Relaxed point defects in TaW4 (I4/m)

Each is one defect in a periodic cell, named by the atoms that it adds and removes. Nearby atoms may have rearranged, and its site needn't be the most stable one. Unless it was free, the lattice is the bulk crystal's, which may come from another functional.

Cu in place of one Ta atom (CuTa11W48), relaxed in r2SCAN:
60
Lattice="-7.1378 7.1378 0 7.1378 0 9.5644 14.2757 14.2757 19.1288" pbc="T T T"
Cu 0 0 0
W -0.724 2.154 1.578
W 1.401 2.837 3.18
W -1.408 4.296 3.192
Ta 3.569 3.569 4.782
W 0.719 4.975 4.792
W -2.163 6.419 4.792
W 4.301 1.401 6.384
W 2.837 5.737 6.384
Ta 0 7.138 6.41
Ta 3.569 3.569 7.973
W 4.972 6.417 7.968
W 2.154 7.862 7.986
W -0.724 9.292 7.986
W 5.727 4.289 9.564
W 2.815 5.747 9.564
Ta 7.138 7.138 9.564
W 4.289 8.549 9.564
W 1.391 9.953 9.564
W 2.154 7.862 11.143
W 7.859 4.972 11.161
W 4.972 6.417 11.161
W 6.417 9.304 11.161
Ta 3.569 10.707 11.156
W 5.737 11.439 12.744
Ta 7.138 7.138 12.77
W 4.296 8.546 12.757
W 8.546 9.98 12.757
W 2.842 12.868 12.757
Ta 10.707 10.707 14.347
W 7.857 12.113 14.337
W 4.975 13.557 14.337
W 9.301 7.857 14.356
W 6.419 9.301 14.356
W 11.434 8.546 15.937
W 8.539 9.974 15.949
W 5.73 11.434 15.937
W 9.98 12.868 15.937
Ta 7.138 14.276 15.923
Ta 10.707 10.707 17.537
W 7.859 12.11 17.533
W 9.304 14.997 17.533
W 6.417 16.442 17.533
W 12.122 13.551 17.551
W 12.885 11.46 19.129
W 9.986 12.864 19.129
W 11.46 15.667 19.129
W 8.549 17.124 19.129
W 15 12.122 20.707
W 12.122 13.551 20.707
W 9.304 14.997 20.725
Ta 10.707 17.845 20.72
Ta 14.276 14.276 22.283
W 11.439 15.677 22.309
W 9.974 20.012 22.309
W 16.439 14.995 23.901
W 13.557 16.439 23.901
W 15.684 17.117 25.501
W 12.875 18.577 25.513
W 15 19.26 27.115

Cu in place of one W atom (CuTa12W47), relaxed in r2SCAN:
60
Lattice="-7.1378 7.1378 0 7.1378 0 9.5644 14.2757 14.2757 19.1288" pbc="T T T"
W -0.73 2.167 1.604
W 1.4 2.844 3.158
W -1.4 4.288 3.185
W 0.724 4.976 4.782
W -2.162 6.417 4.785
W 4.285 1.404 6.373
W 2.851 5.727 6.374
Ta 0.005 7.146 6.382
Ta 3.57 3.57 7.969
W 4.981 6.412 7.97
W 2.176 7.861 7.966
W -0.73 9.305 7.96
W 5.765 4.267 9.564
W 2.857 5.732 9.564
Ta 7.135 7.134 9.564
Ta 0.017 7.174 9.564
W 4.282 8.54 9.564
Cu 1.375 9.955 9.564
Ta 3.549 10.702 11.143
W 7.866 4.969 11.157
W 4.981 6.412 11.159
W 2.176 7.861 11.163
W 6.415 9.305 11.159
W 4.284 8.546 12.744
W 2.844 12.863 12.744
Ta 7.136 7.145 12.756
W 8.543 9.987 12.767
W 5.737 11.432 12.752
W 9.3 7.858 14.347
W 6.417 9.304 14.344
Ta 3.568 10.706 14.335
W 7.862 12.114 14.347
W 4.976 13.555 14.344
Ta 10.706 10.706 14.358
W 11.421 8.546 15.949
W 5.738 11.426 15.944
W 9.982 12.863 15.949
Ta 7.136 14.283 15.937
W 8.538 9.982 15.97
W 7.866 12.107 17.537
W 12.116 13.554 17.536
W 9.302 14.998 17.536
W 6.415 16.443 17.534
Ta 10.687 10.702 17.55
W 12.861 11.437 19.129
W 9.973 12.866 19.129
W 11.429 15.676 19.129
W 8.542 17.125 19.129
W 14.999 12.118 20.721
W 12.116 13.554 20.721
W 9.302 14.998 20.722
Ta 10.707 17.846 20.724
Ta 14.281 14.284 22.311
W 11.423 15.68 22.32
W 9.989 20.003 22.319
W 16.438 14.995 23.911
W 13.555 16.442 23.914
W 15.681 17.125 25.49
W 12.875 18.57 25.505
W 14.999 19.256 27.101
